Relaxed structures from a DFT study of gaseous SnMe3(tBu); name: (tert-butyl)trimethyltin

They can include metastable forms and fragments. An ion may have rearranged or come apart. Learned potentials proposed many of the starting structures.

The neutral form of SnMe3(tBu) (7 C, 18 H and 1 Sn atoms, singlet), relaxed in ωB97X-D3(BJ):
26
pbc="F F F"
Sn 0.774 0.405 -0.446
C 1.513 -0.938 -1.936
H 0.767 -1.087 -2.73
H 2.43 -0.541 -2.396
H 1.747 -1.919 -1.494
C 0.181 2.24 -1.367
H 1.014 2.672 -1.942
H -0.129 2.974 -0.607
H -0.662 2.077 -2.054
C 2.303 0.787 0.997
H 1.918 1.412 1.816
H 3.151 1.314 0.533
H 2.677 -0.154 1.427
C -0.458 -1.72 1.31
C -0.926 -0.484 0.534
C -1.535 0.543 1.495
C -1.954 -0.886 -0.528
H 0.285 -1.459 2.082
H -0.001 -2.471 0.645
H -1.31 -2.207 1.822
H -2.408 0.117 2.023
H -0.811 0.864 2.263
H -1.879 1.445 0.962
H -2.298 -0.017 -1.115
H -1.542 -1.626 -1.235
H -2.847 -1.341 -0.059

The cation of SnMe3(tBu) (7 C, 18 H and 1 Sn atoms, charge +1, doublet), relaxed in ωB97X-D3(BJ):
26
pbc="F F F"
Sn 0.6 0.785 -0.696
C -1.015 1.91 -1.453
H -1.445 2.554 -0.675
H -0.629 2.548 -2.264
H -1.792 1.257 -1.872
C 1.544 -0.551 -2.025
H 2.07 -1.348 -1.481
H 0.819 -0.99 -2.723
H 2.289 0.018 -2.603
C 1.815 1.71 0.759
H 2.281 2.593 0.295
H 1.218 2.048 1.617
H 2.608 1.031 1.099
C 0.508 -1.45 1.494
C -0.638 -0.835 0.74
C -1.525 0.11 1.501
C -1.29 -1.681 -0.318
H 0.093 -2.252 2.137
H 1.012 -0.735 2.16
H 1.245 -1.931 0.834
H -0.96 0.857 2.078
H -2.096 -0.489 2.238
H -2.262 0.613 0.858
H -1.947 -1.101 -0.984
H -1.939 -2.418 0.196
H -0.565 -2.253 -0.913
